Relaxed crystal structures

YbHfO3 (Pnma), relaxed in r2SCAN:
{"group": "Pnma", "cell": {"a": 5.762, "b": 7.961, "c": 5.538}, "sites": [["Yb", "4c", 0.0585, 0.25, 0.4825], ["Hf", "4a", 0, 0, 0], ["O", "4c", 0.4604, 0.25, 0.6117], ["O", "8d", 0.2013, 0.5588, 0.6974]]}

BeThO3 (Pm-3m), relaxed in r2SCAN:
{"group": "Pm-3m", "cell": {"a": 3.642}, "sites": [["Th", "1b", 0.5, 0.5, 0.5], ["Be", "1a", 0, 0, 0], ["O", "3d", 0.5, 0, 0]]}
